Relaxed structures from a DFT study of an adlayer of CH on Si-terminated NbSi2(10-12)

They can include metastable forms and reference structures, such as a clean host or a free molecule. Learned potentials proposed many of the starting structures, and made any amorphous part.

A slab (C15H15Nb27Si60), relaxed in rev-vdW-DF2 with the first 45 atoms held:
117
Lattice="14.3393 0 0 -4.658 10.7008 0 0 0 22.5" pbc="T T F"
Si 10.837 1.617 6
Si 6.56 2.243 6.037
Si -0.275 5.184 6
Si 9.787 5.81 6.037
Si 2.952 8.751 6
Si -1.325 9.377 6.037
Si 13.782 0.504 6.487
Si 2.67 4.071 6.487
Si 5.897 7.638 6.487
Nb 8.364 0.541 6.881
Si 4.105 1.081 6.863
Nb 11.592 4.108 6.881
Si 7.332 4.648 6.863
Nb 0.479 7.674 6.881
Si 10.559 8.215 6.863
Nb 0.284 2.986 7.313
Nb 3.511 6.553 7.313
Nb 6.738 10.12 7.313
Nb 1.702 0.082 7.744
Nb 4.929 3.648 7.744
Nb 8.156 7.215 7.744
Si 9.119 3.031 7.763
Si -1.993 6.598 7.763
Si 1.234 10.165 7.763
Si 12.238 1.901 8.138
Si 1.126 5.468 8.138
Si 4.353 9.035 8.138
Si 6.803 2.023 8.588
Si 2.526 2.649 8.626
Si 10.03 5.59 8.588
Si 5.753 6.216 8.626
Si -1.082 9.157 8.588
Si 8.981 9.783 8.626
Si 9.748 0.911 9.076
Si -1.364 4.478 9.076
Si 1.863 8.045 9.076
Nb 4.331 0.947 9.47
Si 0.071 1.487 9.451
Nb 7.558 4.514 9.47
Si 3.298 5.054 9.451
Nb 10.785 8.081 9.47
Si 6.525 8.621 9.451
Nb 10.589 3.393 9.901
Nb -0.523 6.96 9.901
Nb 2.704 10.526 9.901
Si 5.056 3.438 10.331
Nb 0.884 4.053 10.306
Nb 4.106 7.61 10.322
Nb 11.992 0.501 10.383
Si 8.35 6.992 10.361
Si -2.783 10.544 10.354
Si 8.194 2.287 10.713
Si 11.46 5.828 10.72
Si 0.31 9.452 10.688
Si 2.774 2.417 11.224
Si 12.816 3.002 11.219
Si 6.066 6.041 11.232
Si 9.274 9.549 11.174
Si 5 10.119 11.184
Si 1.709 6.555 11.292
Si 8.961 4.838 11.613
Si -2.134 8.427 11.555
Si 5.745 1.307 11.658
Si 10.306 1.884 11.989
Si 2.398 9.034 12.013
Nb 0.369 1.326 12.124
Si -0.803 5.638 12.141
Nb 3.58 4.896 12.184
Nb 6.869 8.45 12.167
Nb 6.543 3.806 12.43
Nb 3.38 0.096 12.538
Nb 9.914 7.319 12.488
Si 0.759 3.841 12.835
Si 4.42 7.59 12.849
Nb 0.123 8.082 12.833
Si 12.238 0.352 12.941
Nb 8.012 0.83 12.866
Nb 11.125 4.465 12.939
Si 4.268 2.493 13.249
Si 7.758 5.893 13.419
C 1.436 0.455 13.737
C 9.927 2.496 13.749
Si -1.25 3.022 13.745
C 4.92 4.125 13.738
Si -3.22 9.317 13.708
Si 5.036 9.75 13.676
C 8.219 7.596 13.788
C 1.827 9.574 13.784
C 2.045 4.404 13.913
C 13.375 1.255 14.021
C 6.787 9.821 14.011
Si 1.744 6.208 14.062
C 11.239 6.233 14.114
C 3.543 6.642 14.082
C -1.472 8.96 14.288
Si 5.952 0.523 14.442
C 4.216 1.095 14.429
Si 8.217 2.899 14.427
Si -1.458 7.028 14.397
H 10.502 1.911 14.486
H 2.462 9.043 14.513
C 7.497 4.535 14.588
H 1.561 0.929 14.721
H 2.353 3.913 14.845
H 4.855 4.35 14.809
H 8.205 7.913 14.836
H 13.651 0.811 14.98
H 10.629 5.974 15.01
H 4.099 6.366 14.99
C 0.33 6.951 14.957
H 7.224 9.672 15.001
C 7.47 1.347 15.093
H -1.086 9.416 15.213
H 3.655 1.117 15.372
H 6.797 4.676 15.418
H 0.587 7.681 15.741
H 8.07 0.743 15.787

A slab (C15H15Nb27Si60), relaxed in rev-vdW-DF2 with the first 45 atoms held:
117
Lattice="14.3393 0 0 -4.658 10.7008 0 0 0 22.5" pbc="T T F"
Si 10.837 1.617 6
Si 6.56 2.243 6.037
Si -0.275 5.184 6
Si 9.787 5.81 6.037
Si 2.952 8.751 6
Si -1.325 9.377 6.037
Si 13.782 0.504 6.487
Si 2.67 4.071 6.487
Si 5.897 7.638 6.487
Nb 8.364 0.541 6.881
Si 4.105 1.081 6.863
Nb 11.592 4.108 6.881
Si 7.332 4.648 6.863
Nb 0.479 7.674 6.881
Si 10.559 8.215 6.863
Nb 0.284 2.986 7.313
Nb 3.511 6.553 7.313
Nb 6.738 10.12 7.313
Nb 1.702 0.082 7.744
Nb 4.929 3.648 7.744
Nb 8.156 7.215 7.744
Si 9.119 3.031 7.763
Si -1.993 6.598 7.763
Si 1.234 10.165 7.763
Si 12.238 1.901 8.138
Si 1.126 5.468 8.138
Si 4.353 9.035 8.138
Si 6.803 2.023 8.588
Si 2.526 2.649 8.626
Si 10.03 5.59 8.588
Si 5.753 6.216 8.626
Si -1.082 9.157 8.588
Si 8.981 9.783 8.626
Si 9.748 0.911 9.076
Si -1.364 4.478 9.076
Si 1.863 8.045 9.076
Nb 4.331 0.947 9.47
Si 0.071 1.487 9.451
Nb 7.558 4.514 9.47
Si 3.298 5.054 9.451
Nb 10.785 8.081 9.47
Si 6.525 8.621 9.451
Nb 10.589 3.393 9.901
Nb -0.523 6.96 9.901
Nb 2.704 10.526 9.901
Si 5.06 3.443 10.294
Nb 0.887 4.043 10.318
Nb 4.088 7.609 10.333
Si -2.787 10.606 10.323
Nb 12.003 0.488 10.392
Si 8.368 7.005 10.393
Si 8.197 2.292 10.708
Si 11.445 5.818 10.744
Si 0.356 9.475 10.691
Si 2.812 2.451 11.183
Si 9.3 9.557 11.229
Si 5.004 10.126 11.177
Si 12.82 3.02 11.258
Si 6.006 6.016 11.279
Si 1.707 6.597 11.328
Si -1.983 8.474 11.317
Si 8.989 4.881 11.638
Si 5.721 1.312 11.686
Si 10.298 1.931 12.031
Si 2.391 9.049 12.038
Nb 0.38 1.302 12.08
Nb 3.56 4.934 12.104
Si -0.726 5.468 12.072
Nb 6.839 8.438 12.141
Nb 6.589 3.758 12.31
Nb 3.322 0.249 12.49
Nb 10.011 7.329 12.629
Nb 8.004 0.832 12.849
Si 0.912 3.742 12.828
Si 4.424 7.586 12.859
Nb 0.076 8.064 12.87
Si 12.164 0.353 12.958
Nb 11.184 4.474 12.985
C -2.123 8.779 13.108
Si 4.347 2.695 13.233
Si 7.609 5.83 13.404
Si -3.713 9.725 13.636
C 8.17 7.503 13.738
Si 5.013 9.741 13.665
C 1.643 0.705 13.812
C 9.877 2.561 13.789
Si -1.063 2.946 13.825
C 1.705 9.517 13.811
C 2.203 4.297 13.931
C 13.345 1.179 14.014
Si 1.846 6.124 14.021
H -1.825 8.24 14.03
C 6.762 9.782 14.008
C 3.626 6.577 14.093
C 11.226 6.358 14.171
Si 5.911 0.536 14.384
C 4.232 1.255 14.4
Si 8.115 2.9 14.409
H 10.455 2.005 14.547
C 7.194 4.461 14.524
Si -1.305 5.903 14.486
H 2.35 9.012 14.553
H 1.58 1.265 14.75
C 0.294 6.86 14.806
H 8.187 7.83 14.781
H 2.436 3.838 14.9
H 13.614 0.709 14.967
C -1.686 4.169 14.959
H 4.19 6.244 14.975
H 7.209 9.631 14.995
C 7.442 1.308 15.064
H 10.636 6.111 15.083
H 6.478 4.566 15.347
H 3.689 1.294 15.352
H 0.462 7.424 15.737
H 8.027 0.72 15.781
H 12.103 3.916 15.874

A slab (C16H16Nb27Si60), relaxed in rev-vdW-DF2 with the first 45 atoms held:
119
Lattice="14.3393 0 0 -4.658 10.7008 0 0 0 22.5" pbc="T T F"
Si 10.837 1.617 6
Si 6.56 2.243 6.037
Si -0.275 5.184 6
Si 9.787 5.81 6.037
Si 2.952 8.751 6
Si -1.325 9.377 6.037
Si 13.782 0.504 6.487
Si 2.67 4.071 6.487
Si 5.897 7.638 6.487
Nb 8.364 0.541 6.881
Si 4.105 1.081 6.863
Nb 11.592 4.108 6.881
Si 7.332 4.648 6.863
Nb 0.479 7.674 6.881
Si 10.559 8.215 6.863
Nb 0.284 2.986 7.313
Nb 3.511 6.553 7.313
Nb 6.738 10.12 7.313
Nb 1.702 0.082 7.744
Nb 4.929 3.648 7.744
Nb 8.156 7.215 7.744
Si 9.119 3.031 7.763
Si -1.993 6.598 7.763
Si 1.234 10.165 7.763
Si 12.238 1.901 8.138
Si 1.126 5.468 8.138
Si 4.353 9.035 8.138
Si 6.803 2.023 8.588
Si 2.526 2.649 8.626
Si 10.03 5.59 8.588
Si 5.753 6.216 8.626
Si -1.082 9.157 8.588
Si 8.981 9.783 8.626
Si 9.748 0.911 9.076
Si -1.364 4.478 9.076
Si 1.863 8.045 9.076
Nb 4.331 0.947 9.47
Si 0.071 1.487 9.451
Nb 7.558 4.514 9.47
Si 3.298 5.054 9.451
Nb 10.785 8.081 9.47
Si 6.525 8.621 9.451
Nb 10.589 3.393 9.901
Nb -0.523 6.96 9.901
Nb 2.704 10.526 9.901
Si 5.07 3.438 10.341
Nb 0.882 4.047 10.321
Nb 4.085 7.6 10.327
Si -2.807 10.604 10.308
Nb 12.006 0.482 10.394
Si 8.374 7.006 10.391
Si 8.196 2.285 10.712
Si 11.444 5.819 10.744
Si 0.352 9.471 10.686
Si 2.806 2.435 11.187
Si 6.059 6.03 11.249
Si 9.304 9.565 11.231
Si 5.003 10.112 11.171
Si 12.812 3.022 11.257
Si 1.718 6.58 11.327
Si -1.976 8.488 11.307
Si 8.992 4.864 11.61
Si 5.738 1.288 11.664
Si 10.312 1.901 11.999
Si 2.399 9.007 11.985
Nb 0.367 1.319 12.075
Si -0.745 5.487 12.064
Nb 6.856 8.432 12.14
Nb 3.589 4.894 12.199
Nb 6.573 3.791 12.439
Nb 3.308 0.207 12.453
Nb 10.028 7.348 12.62
Nb 8.013 0.802 12.846
Si 0.912 3.76 12.815
Si 4.452 7.532 12.838
Nb 0.073 8.061 12.851
Si 12.173 0.331 12.953
Nb 11.177 4.469 12.985
C -2.17 8.764 13.097
Si 4.34 2.383 13.337
Si 7.793 5.809 13.451
Si -3.726 9.756 13.63
C 4.889 4.047 13.748
C 8.188 7.527 13.744
Si 5.024 9.697 13.655
C 1.643 0.736 13.781
C 9.94 2.494 13.765
Si -1.074 2.942 13.808
C 1.819 9.452 13.77
C 13.33 1.179 14.014
C 2.06 4.44 13.972
Si 1.753 6.234 14.041
H -1.82 8.287 14.033
C 6.765 9.77 14.012
C 3.545 6.671 14.115
C 11.199 6.35 14.181
Si 8.219 2.833 14.447
Si 6.008 0.401 14.48
C 4.273 0.921 14.468
H 10.534 1.927 14.501
Si -1.337 5.926 14.504
H 2.483 8.919 14.47
C 7.499 4.47 14.627
H 1.616 1.297 14.722
H 4.858 4.317 14.81
C 0.204 6.949 14.838
H 8.225 7.87 14.781
H 2.407 3.964 14.897
C -1.672 4.175 14.946
H 13.608 0.719 14.968
H 4.089 6.382 15.026
H 7.211 9.626 14.999
C 7.526 1.244 15.105
H 10.616 6.115 15.099
H 3.726 0.965 15.416
H 6.798 4.624 15.454
H 0.331 7.553 15.75
H 8.166 0.66 15.78
H 12.136 3.908 15.869

A slab (C16H16Nb27Si60), relaxed in rev-vdW-DF2 with the first 45 atoms held:
119
Lattice="14.3393 0 0 -4.658 10.7008 0 0 0 22.5" pbc="T T F"
Si 10.837 1.617 6
Si 6.56 2.243 6.037
Si -0.275 5.184 6
Si 9.787 5.81 6.037
Si 2.952 8.751 6
Si -1.325 9.377 6.037
Si 13.782 0.504 6.487
Si 2.67 4.071 6.487
Si 5.897 7.638 6.487
Nb 8.364 0.541 6.881
Si 4.105 1.081 6.863
Nb 11.592 4.108 6.881
Si 7.332 4.648 6.863
Nb 0.479 7.674 6.881
Si 10.559 8.215 6.863
Nb 0.284 2.986 7.313
Nb 3.511 6.553 7.313
Nb 6.738 10.12 7.313
Nb 1.702 0.082 7.744
Nb 4.929 3.648 7.744
Nb 8.156 7.215 7.744
Si 9.119 3.031 7.763
Si -1.993 6.598 7.763
Si 1.234 10.165 7.763
Si 12.238 1.901 8.138
Si 1.126 5.468 8.138
Si 4.353 9.035 8.138
Si 6.803 2.023 8.588
Si 2.526 2.649 8.626
Si 10.03 5.59 8.588
Si 5.753 6.216 8.626
Si -1.082 9.157 8.588
Si 8.981 9.783 8.626
Si 9.748 0.911 9.076
Si -1.364 4.478 9.076
Si 1.863 8.045 9.076
Nb 4.331 0.947 9.47
Si 0.071 1.487 9.451
Nb 7.558 4.514 9.47
Si 3.298 5.054 9.451
Nb 10.785 8.081 9.47
Si 6.525 8.621 9.451
Nb 10.589 3.393 9.901
Nb -0.523 6.96 9.901
Nb 2.704 10.526 9.901
Nb 11.99 0.485 10.321
Si 5.058 3.462 10.313
Si -2.805 10.546 10.331
Nb 0.862 4.073 10.353
Si 8.357 6.997 10.354
Nb 4.117 7.638 10.407
Si 8.238 2.254 10.704
Si 11.491 5.879 10.721
Si 0.322 9.443 10.681
Si 6.031 6.004 11.131
Si 2.759 2.446 11.231
Si 12.799 2.987 11.202
Si 9.184 9.472 11.21
Si 1.696 6.531 11.292
Si 4.993 10.145 11.29
Si 9.076 4.822 11.429
Si 5.705 1.341 11.636
Si -2.133 8.443 11.564
Si 2.48 9.014 11.992
Nb 0.302 1.244 12.091
Si 10.35 2.018 12.158
Nb 3.609 4.905 12.206
Si -0.802 5.619 12.228
Nb 6.916 8.328 12.168
Nb 6.551 3.789 12.412
Nb 3.308 0.12 12.499
Nb 9.901 7.265 12.552
Si 12.04 0.375 12.877
Nb 7.959 0.919 12.902
Si 0.574 3.671 12.94
Nb 11.184 4.502 12.941
Nb 0.145 8.12 12.878
Si 4.346 7.618 13.019
Si 4.165 2.592 13.328
Si 8.552 5.007 13.646
C 7.979 6.795 13.617
C 1.401 0.42 13.681
C 5.041 4.157 13.749
Si -3.244 9.276 13.709
Si 5.557 0.237 13.763
C 2.035 9.511 13.752
C -0.948 4.329 13.874
C 2.003 4.271 13.856
Si 5.461 10.197 13.897
C 13.285 1.19 13.976
Si 1.686 6.107 14.032
C 5.648 8.412 14.043
C 3.474 6.464 14.062
C 11.202 6.355 14.229
Si 12.499 2.788 14.33
C 7.889 3.335 14.298
C -1.482 9 14.307
C 4.16 1.158 14.471
Si -1.457 7.103 14.453
Si 9.474 2.387 14.583
H 7.585 7.03 14.619
H 2.533 9.104 14.636
H 1.489 0.867 14.682
H 2.321 3.87 14.833
H 5.069 4.35 14.832
H -0.69 4.914 14.772
C 9.123 0.613 14.92
H 13.603 0.616 14.856
H 4.003 6.192 14.985
C 0.355 6.985 14.964
H 5.836 7.912 15
C 10.941 3.333 15.068
H 7.196 3.303 15.153
H 10.647 6.3 15.185
H -1.123 9.489 15.226
H 3.682 1.069 15.449
H 0.698 7.681 15.745
H 8.555 0.232 15.778
H 10.911 4.018 15.925

A slab (C16H16Nb27Si60), relaxed in rev-vdW-DF2 with the first 45 atoms held:
119
Lattice="14.3393 0 0 -4.658 10.7008 0 0 0 22.5" pbc="T T F"
Si 10.837 1.617 6
Si 6.56 2.243 6.037
Si -0.275 5.184 6
Si 9.787 5.81 6.037
Si 2.952 8.751 6
Si -1.325 9.377 6.037
Si 13.782 0.504 6.487
Si 2.67 4.071 6.487
Si 5.897 7.638 6.487
Nb 8.364 0.541 6.881
Si 4.105 1.081 6.863
Nb 11.592 4.108 6.881
Si 7.332 4.648 6.863
Nb 0.479 7.674 6.881
Si 10.559 8.215 6.863
Nb 0.284 2.986 7.313
Nb 3.511 6.553 7.313
Nb 6.738 10.12 7.313
Nb 1.702 0.082 7.744
Nb 4.929 3.648 7.744
Nb 8.156 7.215 7.744
Si 9.119 3.031 7.763
Si -1.993 6.598 7.763
Si 1.234 10.165 7.763
Si 12.238 1.901 8.138
Si 1.126 5.468 8.138
Si 4.353 9.035 8.138
Si 6.803 2.023 8.588
Si 2.526 2.649 8.626
Si 10.03 5.59 8.588
Si 5.753 6.216 8.626
Si -1.082 9.157 8.588
Si 8.981 9.783 8.626
Si 9.748 0.911 9.076
Si -1.364 4.478 9.076
Si 1.863 8.045 9.076
Nb 4.331 0.947 9.47
Si 0.071 1.487 9.451
Nb 7.558 4.514 9.47
Si 3.298 5.054 9.451
Nb 10.785 8.081 9.47
Si 6.525 8.621 9.451
Nb 10.589 3.393 9.901
Nb -0.523 6.96 9.901
Nb 2.704 10.526 9.901
Nb 11.987 0.488 10.313
Si 8.343 7.013 10.324
Si -2.825 10.546 10.325
Si 5.11 3.47 10.36
Nb 0.868 4.05 10.368
Nb 4.106 7.62 10.407
Si 8.222 2.25 10.707
Si 11.494 5.866 10.679
Si 0.31 9.448 10.684
Si 2.796 2.441 11.207
Si 12.783 2.996 11.216
Si 6.048 6.032 11.218
Si 9.214 9.502 11.152
Si 1.687 6.508 11.303
Si 4.989 10.125 11.257
Si 9.04 4.952 11.52
Si 5.743 1.286 11.582
Si -2.12 8.432 11.554
Si 2.443 9.003 12.017
Nb 0.277 1.229 12.092
Si 10.354 1.987 12.135
Nb 3.61 4.913 12.125
Nb 6.937 8.429 12.109
Si -0.831 5.6 12.181
Nb 3.269 0.135 12.475
Nb 6.674 3.743 12.53
Nb 9.909 7.29 12.472
Si 12.055 0.383 12.873
Nb 7.948 0.869 12.909
Nb 11.195 4.487 12.909
Nb 0.124 8.118 12.867
Si 0.505 3.633 12.963
Si 4.3 7.563 13.025
Si 7.567 5.988 13.392
Si 3.498 2.697 13.598
C 4.94 3.854 13.594
C 1.357 0.332 13.675
Si 5.453 0.333 13.739
Si -3.18 9.211 13.701
C 8.285 7.614 13.818
C 1.996 9.64 13.754
Si 5.471 10.121 13.847
C -0.961 4.281 13.938
Si 1.717 6.024 13.858
C 13.257 1.202 14
C 2.021 3.898 13.969
C 3.482 6.335 14.027
C 5.586 8.341 14.003
C 7.692 2.752 14.169
C 11.195 6.32 14.167
Si 12.435 2.778 14.371
Si -1.437 7.014 14.438
C -1.467 8.909 14.379
C 4.02 1.165 14.502
Si 9.416 2.33 14.605
H 5.113 4.157 14.643
H 2.455 9.207 14.648
H 1.426 0.79 14.672
H -0.703 4.888 14.816
H 8.151 8.01 14.832
C 9.267 0.54 14.945
H 13.571 0.609 14.869
C 0.405 6.827 14.875
C 10.835 3.393 14.989
H 3.989 6.039 14.954
H 5.851 7.87 14.957
H 7.026 2.706 15.051
H 1.97 3.989 15.073
H 10.605 6.272 15.102
H -1.091 9.422 15.273
H 3.554 0.858 15.444
H 0.794 7.437 15.707
H 8.651 0.162 15.771
H 10.802 4.085 15.841

A slab (C18H18Nb27Si60), relaxed in rev-vdW-DF2 with the first 45 atoms held:
123
Lattice="14.3393 0 0 -4.658 10.7008 0 0 0 22.5" pbc="T T F"
Si 10.837 1.617 6
Si 6.56 2.243 6.037
Si -0.275 5.184 6
Si 9.787 5.81 6.037
Si 2.952 8.751 6
Si -1.325 9.377 6.037
Si 13.782 0.504 6.487
Si 2.67 4.071 6.487
Si 5.897 7.638 6.487
Nb 8.364 0.541 6.881
Si 4.105 1.081 6.863
Nb 11.592 4.108 6.881
Si 7.332 4.648 6.863
Nb 0.479 7.674 6.881
Si 10.559 8.215 6.863
Nb 0.284 2.986 7.313
Nb 3.511 6.553 7.313
Nb 6.738 10.12 7.313
Nb 1.702 0.082 7.744
Nb 4.929 3.648 7.744
Nb 8.156 7.215 7.744
Si 9.119 3.031 7.763
Si -1.993 6.598 7.763
Si 1.234 10.165 7.763
Si 12.238 1.901 8.138
Si 1.126 5.468 8.138
Si 4.353 9.035 8.138
Si 6.803 2.023 8.588
Si 2.526 2.649 8.626
Si 10.03 5.59 8.588
Si 5.753 6.216 8.626
Si -1.082 9.157 8.588
Si 8.981 9.783 8.626
Si 9.748 0.911 9.076
Si -1.364 4.478 9.076
Si 1.863 8.045 9.076
Nb 4.331 0.947 9.47
Si 0.071 1.487 9.451
Nb 7.558 4.514 9.47
Si 3.298 5.054 9.451
Nb 10.785 8.081 9.47
Si 6.525 8.621 9.451
Nb 10.589 3.393 9.901
Nb -0.523 6.96 9.901
Nb 2.704 10.526 9.901
Si 5.102 3.467 10.3
Nb 0.872 4.043 10.306
Si -2.749 10.564 10.347
Nb 11.998 0.499 10.372
Si 8.344 7.034 10.351
Nb 4.086 7.591 10.38
Si 8.19 2.288 10.738
Si 11.409 5.83 10.75
Si 0.327 9.426 10.686
Si 6.022 6.039 11.137
Si 2.835 2.438 11.162
Si 12.857 2.992 11.235
Si 1.648 6.575 11.234
Si 9.247 9.599 11.216
Si 4.985 10.059 11.236
Si 9.008 4.881 11.508
Si 5.752 1.422 11.726
Si -2.162 8.441 11.713
Si 10.275 1.835 11.974
Nb 3.523 4.911 11.953
Si 2.449 8.988 12.001
Nb 0.486 1.361 12.088
Si -0.759 5.474 12.054
Nb 6.838 8.415 12.19
Nb 6.565 3.898 12.47
Nb 9.889 7.372 12.517
Nb 3.517 0.228 12.567
Nb 8.001 0.762 12.843
Si 12.305 0.435 12.93
Si 0.907 3.911 12.856
Nb 0.073 7.956 12.891
Nb 11.126 4.305 13.015
Si 3.925 7.141 13.065
Si 4.256 2.952 13.236
Si -3.459 9.772 13.287
C 5.009 4.75 13.558
C 7.963 7.334 13.645
C 1.767 0.773 13.724
C 1.774 9.363 13.726
C 9.863 2.324 13.767
Si -1.026 2.997 13.796
Si 8.566 5.582 13.802
Si 5.066 9.747 13.794
C 2.183 4.544 13.943
C 13.521 1.236 13.983
Si 1.924 6.349 14.048
C 5.231 7.932 13.967
C 6.856 9.956 13.979
C 0.394 9.859 14.065
Si -2.465 7.256 14.238
Si 5.694 0.902 14.262
C 10.423 5.841 14.288
C 4.072 1.712 14.466
H 10.489 1.76 14.473
Si 8.189 2.688 14.526
C 7.548 4.35 14.626
H 4.897 5.032 14.618
H -0.904 5.565 14.615
C -3.706 8.551 14.559
H 2.372 8.985 14.566
H 7.878 7.652 14.703
H 1.642 1.048 14.777
H 2.493 3.997 14.84
C 12.18 3.988 14.755
C -0.801 6.652 14.804
H 13.771 0.751 14.931
H 5.691 7.543 14.88
H 7.339 9.662 14.917
C 0.518 7.121 15.03
C 7.303 1.189 15.078
H 0.034 9.593 15.075
H 3.508 1.663 15.4
H 6.838 4.637 15.404
H 10.362 5.945 15.391
H 9.971 8.572 15.428
H 0.722 7.988 15.661
H 7.682 0.509 15.848
H 12.091 4.123 15.838

A slab (C18H18Nb27Si60), relaxed in rev-vdW-DF2 with the first 45 atoms held:
123
Lattice="14.3393 0 0 -4.658 10.7008 0 0 0 22.5" pbc="T T F"
Si 10.837 1.617 6
Si 6.56 2.243 6.037
Si -0.275 5.184 6
Si 9.787 5.81 6.037
Si 2.952 8.751 6
Si -1.325 9.377 6.037
Si 13.782 0.504 6.487
Si 2.67 4.071 6.487
Si 5.897 7.638 6.487
Nb 8.364 0.541 6.881
Si 4.105 1.081 6.863
Nb 11.592 4.108 6.881
Si 7.332 4.648 6.863
Nb 0.479 7.674 6.881
Si 10.559 8.215 6.863
Nb 0.284 2.986 7.313
Nb 3.511 6.553 7.313
Nb 6.738 10.12 7.313
Nb 1.702 0.082 7.744
Nb 4.929 3.648 7.744
Nb 8.156 7.215 7.744
Si 9.119 3.031 7.763
Si -1.993 6.598 7.763
Si 1.234 10.165 7.763
Si 12.238 1.901 8.138
Si 1.126 5.468 8.138
Si 4.353 9.035 8.138
Si 6.803 2.023 8.588
Si 2.526 2.649 8.626
Si 10.03 5.59 8.588
Si 5.753 6.216 8.626
Si -1.082 9.157 8.588
Si 8.981 9.783 8.626
Si 9.748 0.911 9.076
Si -1.364 4.478 9.076
Si 1.863 8.045 9.076
Nb 4.331 0.947 9.47
Si 0.071 1.487 9.451
Nb 7.558 4.514 9.47
Si 3.298 5.054 9.451
Nb 10.785 8.081 9.47
Si 6.525 8.621 9.451
Nb 10.589 3.393 9.901
Nb -0.523 6.96 9.901
Nb 2.704 10.526 9.901
Si 5.095 3.435 10.323
Si 8.324 7.022 10.349
Nb 11.999 0.505 10.372
Nb 0.88 4.051 10.389
Nb 4.119 7.585 10.356
Si -2.742 10.537 10.364
Si 8.165 2.323 10.724
Si 0.335 9.436 10.665
Si 11.389 5.832 10.792
Si 2.835 2.426 11.143
Si 6.129 5.993 11.174
Si 1.712 6.601 11.209
Si 9.257 9.582 11.205
Si 4.993 10.083 11.228
Si 12.843 2.978 11.262
Si 5.77 1.366 11.64
Si 8.907 4.855 11.568
Si -2.122 8.391 11.67
Nb 3.555 4.945 11.949
Si 2.504 9.007 11.868
Si 10.279 1.853 11.964
Nb 0.494 1.29 12.119
Si -0.892 5.433 12.186
Nb 6.816 8.449 12.217
Nb 3.533 0.207 12.543
Nb 6.522 3.816 12.49
Nb 9.84 7.347 12.506
Nb 8 0.799 12.814
Si 12.356 0.471 12.918
Si 4.603 7.071 12.851
Nb 0.243 8.02 12.857
Si 0.813 3.856 12.956
Nb 11.03 4.282 13.057
C 1.934 6.432 13.227
Si -3.339 9.579 13.375
Si 3.408 2.862 13.5
H 2.588 7.288 13.497
C 1.95 9.447 13.617
C 7.891 7.368 13.724
C 1.79 0.577 13.756
C 9.827 2.325 13.76
C 4.468 5.32 13.827
Si 8.301 5.602 13.826
Si 5.086 9.904 13.78
Si -1.136 3.036 13.881
C -0.922 6.487 13.864
C 13.589 1.276 13.991
C 0.515 9.811 14.025
C 6.883 10.007 13.979
Si -2.682 6.872 14.123
Si 5.831 0.862 14.21
C 5.046 8.14 14.171
C 1.976 3.608 14.406
C 10.123 5.698 14.367
H 2.534 9.001 14.433
H 10.445 1.749 14.46
C 4.332 1.775 14.509
Si 8.175 2.665 14.549
H 5.293 5.304 14.537
C 7.346 4.26 14.598
Si 2.671 5.35 14.55
C -3.598 8.347 14.626
H -0.439 5.896 14.657
H 8.032 7.826 14.719
H 1.707 0.868 14.81
C 11.95 3.856 14.841
H 13.809 0.78 14.942
H 7.331 9.738 14.942
H 0.207 9.383 15.005
C 7.399 1.111 15.11
H 5.552 7.746 15.057
H 1.554 3.102 15.285
H 3.859 1.56 15.482
H 6.703 4.45 15.463
H 10.009 5.876 15.456
H 10.072 8.394 15.489
H 7.822 0.428 15.853
H 11.733 3.878 15.914
